Relaxed structures from a DFT study of these cases:
- HfCl4 adsorbed on a full inhibitor layer of 3-hexyne (bound by hexyne → C6H9* + ½ H2; 3.2 per nm²) on bare Ru(0001)
- the reaction HfCl4 → HfCl3* + Cl* at a full inhibitor layer of 3-hexyne (bound by hexyne → C6H9* + ½ H2; 3.2 per nm²) on bare Ru(0001)
- HfCl4 adsorbed on a full inhibitor layer of 3-hexyne (bound by hexyne → C6H9* + ½ H2; 3.2 per nm²), less one molecule per cell, on bare Ru(0001)
- the reaction HfCl4 → HfCl3* + Cl* at a full inhibitor layer of 3-hexyne (bound by hexyne → C6H9* + ½ H2; 3.2 per nm²), less one molecule per cell, on bare Ru(0001)

They can include metastable forms and reference structures, such as a clean host or a free molecule. Learned potentials proposed many of the starting structures, and made any amorphous part.

A slab (C24Cl4H36HfRu100), relaxed in r2SCAN+rVV10 with the first 50 atoms held:
165
Lattice="13.485 0 0 -6.7425 11.6784 0 0 0 27.5" pbc="T T F"
Ru 0 1.557 6
Ru 2.697 1.557 6
Ru 5.394 1.557 6
Ru 8.091 1.557 6
Ru 10.788 1.557 6
Ru -1.349 3.893 6
Ru 1.348 3.893 6
Ru 4.045 3.893 6
Ru 6.742 3.893 6
Ru 9.439 3.893 6
Ru -2.697 6.229 6
Ru 0 6.229 6
Ru 2.697 6.229 6
Ru 5.394 6.229 6
Ru 8.091 6.229 6
Ru -4.046 8.564 6
Ru -1.349 8.564 6
Ru 1.348 8.564 6
Ru 4.045 8.564 6
Ru 6.742 8.564 6
Ru -5.394 10.9 6
Ru -2.697 10.9 6
Ru 0 10.9 6
Ru 2.697 10.9 6
Ru 5.394 10.9 6
Ru 1.348 0.779 8.126
Ru 4.045 0.779 8.126
Ru 6.742 0.779 8.126
Ru 9.439 0.779 8.126
Ru 12.136 0.779 8.126
Ru 0 3.114 8.126
Ru 2.697 3.114 8.126
Ru 5.394 3.114 8.126
Ru 8.091 3.114 8.126
Ru 10.788 3.114 8.126
Ru -1.349 5.45 8.126
Ru 1.348 5.45 8.126
Ru 4.045 5.45 8.126
Ru 6.742 5.45 8.126
Ru 9.439 5.45 8.126
Ru -2.697 7.786 8.126
Ru 0 7.786 8.126
Ru 2.697 7.786 8.126
Ru 5.394 7.786 8.126
Ru 8.091 7.786 8.126
Ru -4.046 10.121 8.126
Ru -1.349 10.121 8.126
Ru 1.348 10.121 8.126
Ru 4.045 10.121 8.126
Ru 6.742 10.121 8.126
Ru 2.705 1.55 10.242
Ru 5.395 1.536 10.24
Ru 10.778 1.541 10.233
Ru -0.005 1.553 10.245
Ru -1.353 3.895 10.225
Ru 1.339 3.897 10.218
Ru 4.032 3.889 10.205
Ru 6.765 3.895 10.243
Ru 9.431 3.918 10.212
Ru 0.002 6.238 10.247
Ru -4.048 8.559 10.231
Ru -1.319 8.58 10.23
Ru 1.353 8.563 10.237
Ru 6.731 8.575 10.248
Ru -2.704 10.887 10.221
Ru -0.009 10.924 10.237
Ru 8.094 1.561 10.289
Ru -2.705 6.233 10.284
Ru 2.691 6.224 10.255
Ru 5.386 6.211 10.251
Ru 8.119 6.221 10.266
Ru 4.023 8.57 10.254
Ru -5.38 10.882 10.266
Ru 2.689 10.913 10.26
Ru 5.388 10.895 10.261
Ru 1.343 0.75 12.284
Ru 0.022 3.126 12.347
Ru 2.701 3.089 12.332
Ru 5.361 3.101 12.276
Ru 10.773 3.135 12.301
Ru 8.109 3.156 12.35
Ru 1.341 5.421 12.273
Ru 4.002 5.44 12.306
Ru -1.302 5.46 12.287
Ru 6.715 5.463 12.297
Ru 2.698 7.699 12.35
Ru -2.609 7.778 12.316
Ru 5.376 7.766 12.284
Ru -1.36 10.152 12.273
Ru 6.72 10.172 12.299
Ru 12.136 0.733 12.377
Ru 4.017 0.801 12.379
Ru 6.768 0.782 12.367
Ru 9.48 0.818 12.369
Ru -0.024 7.775 12.356
Ru 7.999 7.758 12.361
Ru -4.063 10.123 12.379
Ru 1.286 10.143 12.358
Ru 4.049 10.075 12.407
Ru 9.519 5.523 12.516
C -1.389 2.408 13.795
C -4.125 8.374 13.783
C 1.408 8.487 13.843
C 2.494 9.396 13.83
C 10.925 1.639 13.926
C 3.47 1.974 14.039
C 4.172 3.207 13.991
C -3.579 7.086 14.018
Cl 6.549 6.94 14.278
C -0.296 3.013 14.485
H 4.78 5.2 14.465
C -4.269 9.632 14.484
H 7.031 9.832 14.492
Cl 8.695 4.133 14.58
C 3.603 9.8 14.604
H -1.036 5.034 14.653
Hf 6.441 3.16 14.759
H 1.927 0.785 14.893
Cl 6.785 0.754 14.875
C 4.393 4.272 14.933
H 0.015 7.27 14.947
H 3.599 10.834 14.907
H 0.375 2.307 14.96
H -3.4 9.916 15.079
C 2.701 1.481 15.234
C -0.464 4.301 15.239
C 0.782 8.026 15.151
C -5.584 9.925 15.171
H 9.53 0.759 15.332
C 10.423 1.388 15.341
H 4.119 7.822 15.292
H -2.771 5.657 15.394
C -3.102 6.693 15.402
H -0.621 9.647 15.392
H 0.506 4.752 15.46
H -2.207 7.298 15.604
C 4.208 8.862 15.611
H -5.612 10.93 15.59
H 2.187 2.323 15.71
H 10.088 2.346 15.748
H 1.568 7.512 15.72
H 5.262 9.074 15.791
H -2.575 11.669 15.811
H 5.293 11.662 15.777
H 2.549 4.835 15.909
C 0.178 9.162 15.961
H 7.701 9.217 15.984
H -1.001 4.154 16.188
C 3.574 4.545 16.167
H 0.924 9.924 16.195
C 3.586 0.79 16.268
C 11.501 0.806 16.258
H 8.453 6.352 16.358
H 12.239 1.565 16.522
C 9.384 6.891 16.539
H 3.686 8.975 16.57
H 4.295 1.494 16.712
H 4.024 5.361 16.734
H -4.336 7.945 16.68
H 3.526 3.682 16.833
H -0.242 8.789 16.898
H 2.981 0.372 17.077
Cl 6.616 3.43 17.145
H 11.053 0.436 17.182
H -3.675 6.517 17.472

A slab (C24Cl4H36HfRu100), relaxed in r2SCAN+rVV10 with the first 50 atoms held:
165
Lattice="13.485 0 0 -6.7425 11.6784 0 0 0 27.5" pbc="T T F"
Ru 0 1.557 6
Ru 2.697 1.557 6
Ru 5.394 1.557 6
Ru 8.091 1.557 6
Ru 10.788 1.557 6
Ru -1.349 3.893 6
Ru 1.348 3.893 6
Ru 4.045 3.893 6
Ru 6.742 3.893 6
Ru 9.439 3.893 6
Ru -2.697 6.229 6
Ru 0 6.229 6
Ru 2.697 6.229 6
Ru 5.394 6.229 6
Ru 8.091 6.229 6
Ru -4.046 8.564 6
Ru -1.349 8.564 6
Ru 1.348 8.564 6
Ru 4.045 8.564 6
Ru 6.742 8.564 6
Ru -5.394 10.9 6
Ru -2.697 10.9 6
Ru 0 10.9 6
Ru 2.697 10.9 6
Ru 5.394 10.9 6
Ru 1.348 0.779 8.126
Ru 4.045 0.779 8.126
Ru 6.742 0.779 8.126
Ru 9.439 0.779 8.126
Ru 12.136 0.779 8.126
Ru 0 3.114 8.126
Ru 2.697 3.114 8.126
Ru 5.394 3.114 8.126
Ru 8.091 3.114 8.126
Ru 10.788 3.114 8.126
Ru -1.349 5.45 8.126
Ru 1.348 5.45 8.126
Ru 4.045 5.45 8.126
Ru 6.742 5.45 8.126
Ru 9.439 5.45 8.126
Ru -2.697 7.786 8.126
Ru 0 7.786 8.126
Ru 2.697 7.786 8.126
Ru 5.394 7.786 8.126
Ru 8.091 7.786 8.126
Ru -4.046 10.121 8.126
Ru -1.349 10.121 8.126
Ru 1.348 10.121 8.126
Ru 4.045 10.121 8.126
Ru 6.742 10.121 8.126
Ru 10.781 1.543 10.238
Ru -1.352 3.883 10.237
Ru 1.333 3.898 10.23
Ru 4.03 3.892 10.193
Ru 6.762 3.896 10.238
Ru 9.43 3.906 10.227
Ru 2.7 6.225 10.235
Ru 5.378 6.216 10.232
Ru -4.046 8.56 10.241
Ru -1.33 8.58 10.237
Ru 1.354 8.556 10.232
Ru 6.736 8.57 10.246
Ru -2.702 10.901 10.247
Ru -0.007 10.918 10.231
Ru 2.699 10.921 10.248
Ru 2.706 1.541 10.252
Ru 5.398 1.544 10.264
Ru -0.004 1.551 10.254
Ru 8.092 1.556 10.288
Ru -2.695 6.227 10.267
Ru -0.003 6.237 10.253
Ru 8.114 6.232 10.256
Ru 4.029 8.566 10.251
Ru -5.382 10.888 10.267
Ru 5.391 10.892 10.257
Ru 1.351 0.735 12.3
Ru 2.681 3.053 12.315
Ru 5.384 3.149 12.284
Ru 8.082 3.153 12.343
Ru 10.743 3.158 12.32
Ru 1.334 5.443 12.269
Ru 3.994 5.417 12.329
Ru -1.311 5.457 12.293
Ru 6.712 5.463 12.274
Ru -2.57 7.758 12.348
Ru -0.011 7.78 12.34
Ru 5.394 7.756 12.283
Ru 1.313 10.096 12.316
Ru -1.354 10.155 12.272
Ru 6.718 10.162 12.296
Ru 6.798 0.723 12.381
Ru 12.158 0.725 12.397
Ru 9.485 0.823 12.364
Ru 0.006 3.155 12.373
Ru 9.502 5.511 12.371
Ru 2.678 7.719 12.352
Ru 8.034 7.761 12.359
Ru -4.056 10.134 12.376
Ru 4.049 10.093 12.398
Ru 4.058 0.823 12.463
C 12.11 2.37 13.783
C -3.979 8.423 13.753
C 2.554 9.319 13.847
C 10.889 1.672 13.913
C 4.059 3.434 13.913
C -3.853 7.014 13.913
C 1.377 8.564 13.893
C 3.494 2.096 14.125
Cl 6.49 6.899 14.279
C 3.879 4.79 14.428
C -0.425 3.142 14.516
C -4.106 9.647 14.494
H -1.503 5.025 14.612
C 3.632 9.885 14.572
Hf 5.878 2.255 14.699
H 7.247 9.537 14.692
H 1.727 1.126 14.822
Cl 7.984 3.524 14.761
H 1.753 4.783 14.771
H 4.794 5.223 14.832
Cl 6.839 0.042 14.886
H 3.463 10.908 14.872
H 0.336 2.576 15.039
H -3.194 9.981 14.982
H -0.366 8.766 15.089
H 0.361 7.186 15.169
C 0.599 8.254 15.168
C 10.413 1.464 15.346
C 2.577 1.671 15.264
C -0.901 4.364 15.257
C 2.67 5.143 15.254
H 9.884 5.356 15.252
C 9.667 6.424 15.309
C -5.374 9.88 15.274
H 9.488 0.883 15.373
H 2.595 6.226 15.367
H 4.331 8.011 15.378
H -5.533 10.933 15.502
C 4.416 9.08 15.572
H 5.473 9.339 15.568
H 12 0.024 15.744
H 10.136 2.447 15.736
H -0.072 4.949 15.656
H 8.658 6.498 15.73
H 2.164 2.559 15.752
H -1.809 7.053 15.814
H -2.914 11.677 15.86
H -1.55 4.091 16.101
C 11.486 0.847 16.245
C -2.813 7.101 16.236
H 8.102 9.32 16.22
C 3.218 0.775 16.325
H 2.723 4.701 16.258
H -3.058 8.151 16.398
H 12.24 1.587 16.514
C 1.266 8.638 16.482
H 1.544 9.693 16.493
H 4.041 9.283 16.581
H 2.161 8.045 16.667
H 2.451 0.283 16.925
Cl 5.565 3.115 16.928
H 3.847 1.346 17.001
H 11.04 0.468 17.168
H -2.805 6.6 17.206
H 0.57 8.462 17.305

A slab (C24H36Ru100), relaxed in r2SCAN+rVV10 with the first 50 atoms held:
160
Lattice="13.485 0 0 -6.7425 11.6784 0 0 0 25" pbc="T T F"
Ru 0 1.557 6
Ru 2.697 1.557 6
Ru 5.394 1.557 6
Ru 8.091 1.557 6
Ru 10.788 1.557 6
Ru -1.349 3.893 6
Ru 1.348 3.893 6
Ru 4.045 3.893 6
Ru 6.742 3.893 6
Ru 9.439 3.893 6
Ru -2.697 6.229 6
Ru 0 6.229 6
Ru 2.697 6.229 6
Ru 5.394 6.229 6
Ru 8.091 6.229 6
Ru -4.046 8.564 6
Ru -1.349 8.564 6
Ru 1.348 8.564 6
Ru 4.045 8.564 6
Ru 6.742 8.564 6
Ru -5.394 10.9 6
Ru -2.697 10.9 6
Ru 0 10.9 6
Ru 2.697 10.9 6
Ru 5.394 10.9 6
Ru 1.348 0.779 8.126
Ru 4.045 0.779 8.126
Ru 6.742 0.779 8.126
Ru 9.439 0.779 8.126
Ru 12.136 0.779 8.126
Ru 0 3.114 8.126
Ru 2.697 3.114 8.126
Ru 5.394 3.114 8.126
Ru 8.091 3.114 8.126
Ru 10.788 3.114 8.126
Ru -1.349 5.45 8.126
Ru 1.348 5.45 8.126
Ru 4.045 5.45 8.126
Ru 6.742 5.45 8.126
Ru 9.439 5.45 8.126
Ru -2.697 7.786 8.126
Ru 0 7.786 8.126
Ru 2.697 7.786 8.126
Ru 5.394 7.786 8.126
Ru 8.091 7.786 8.126
Ru -4.046 10.121 8.126
Ru -1.349 10.121 8.126
Ru 1.348 10.121 8.126
Ru 4.045 10.121 8.126
Ru 6.742 10.121 8.126
Ru 10.789 1.556 10.23
Ru -1.354 3.891 10.239
Ru 1.344 3.897 10.238
Ru 4.044 3.88 10.222
Ru 6.752 3.9 10.234
Ru 9.439 3.906 10.233
Ru 2.708 6.208 10.24
Ru -4.046 8.559 10.217
Ru 1.354 8.565 10.232
Ru 4.033 8.559 10.239
Ru 6.735 8.569 10.242
Ru -2.704 10.892 10.236
Ru -0.003 10.912 10.248
Ru 5.391 10.894 10.24
Ru -0.012 1.549 10.253
Ru 2.69 1.56 10.257
Ru 5.392 1.559 10.26
Ru 8.099 1.565 10.251
Ru -2.693 6.237 10.257
Ru -0.002 6.243 10.255
Ru 5.381 6.222 10.254
Ru 8.1 6.242 10.265
Ru -1.335 8.578 10.252
Ru -5.384 10.891 10.252
Ru 2.697 10.914 10.253
Ru 1.355 0.748 12.296
Ru 6.806 0.771 12.299
Ru 8.061 3.147 12.287
Ru 10.741 3.194 12.339
Ru -1.316 5.467 12.293
Ru 1.322 5.453 12.275
Ru 6.756 5.453 12.288
Ru 2.687 7.712 12.349
Ru 5.426 7.766 12.292
Ru 6.722 10.139 12.285
Ru -1.338 10.182 12.285
Ru 12.141 0.732 12.39
Ru 4.059 0.833 12.366
Ru 9.433 0.82 12.366
Ru 0.011 3.139 12.385
Ru 2.618 3.068 12.364
Ru 5.503 3.067 12.36
Ru 4.054 5.454 12.379
Ru 9.442 5.503 12.376
Ru -2.602 7.758 12.368
Ru -0.015 7.791 12.364
Ru 8.015 7.767 12.361
Ru -4.037 10.147 12.369
Ru 4.077 10.092 12.398
Ru 1.309 10.182 12.364
C 4.086 3.766 13.75
C 12.15 2.23 13.831
C -4.014 8.481 13.769
C 1.386 8.642 13.848
C 2.662 9.245 13.804
C 10.826 1.737 13.874
C 4.062 2.343 13.89
C -4.069 7.066 13.904
C -0.351 2.977 14.546
C 4.108 4.986 14.51
C -3.979 9.726 14.494
C 3.774 9.739 14.546
H 4.881 7.882 14.735
H -1.611 4.695 14.832
H 1.995 5.155 14.868
H 5.079 5.239 14.938
H 7.395 9.934 14.853
H -3.003 9.969 14.918
H 0.471 2.405 14.976
H -0.202 7.746 15.002
H 3.611 10.685 15.048
H 9.309 0.774 15.071
H 3.867 0.674 15.234
C 10.129 1.491 15.204
H 9.437 5.338 15.185
C 0.678 8.379 15.167
H -0.407 10.25 15.185
H 6.269 1.392 15.267
C 4.134 1.733 15.279
C -0.779 4.187 15.337
C 9.368 6.426 15.281
C 4.652 8.787 15.317
C -5.141 10.162 15.35
C 2.94 5.354 15.384
H 9.636 2.431 15.48
H 0.031 4.908 15.455
H -5.114 11.241 15.526
H 2.97 6.414 15.642
H 5.595 9.257 15.597
H 8.372 6.631 15.696
H -2.044 6.785 15.778
H 1.357 7.81 15.814
C 0.256 9.679 15.844
C 5.522 1.89 15.893
H 3.382 2.225 15.909
H 11.72 0.225 15.976
H 5.804 2.943 15.961
H 1.126 10.306 16.056
C -3.031 6.939 16.219
H 4.158 8.458 16.242
C 11.071 1.035 16.318
H -1.126 3.913 16.344
H 2.94 4.779 16.321
H -5.14 9.657 16.327
H -3.146 8.007 16.413
H 11.719 1.85 16.641
H -0.266 9.478 16.783
H 5.555 1.453 16.893
H 10.505 0.686 17.183
H -3.066 6.41 17.174
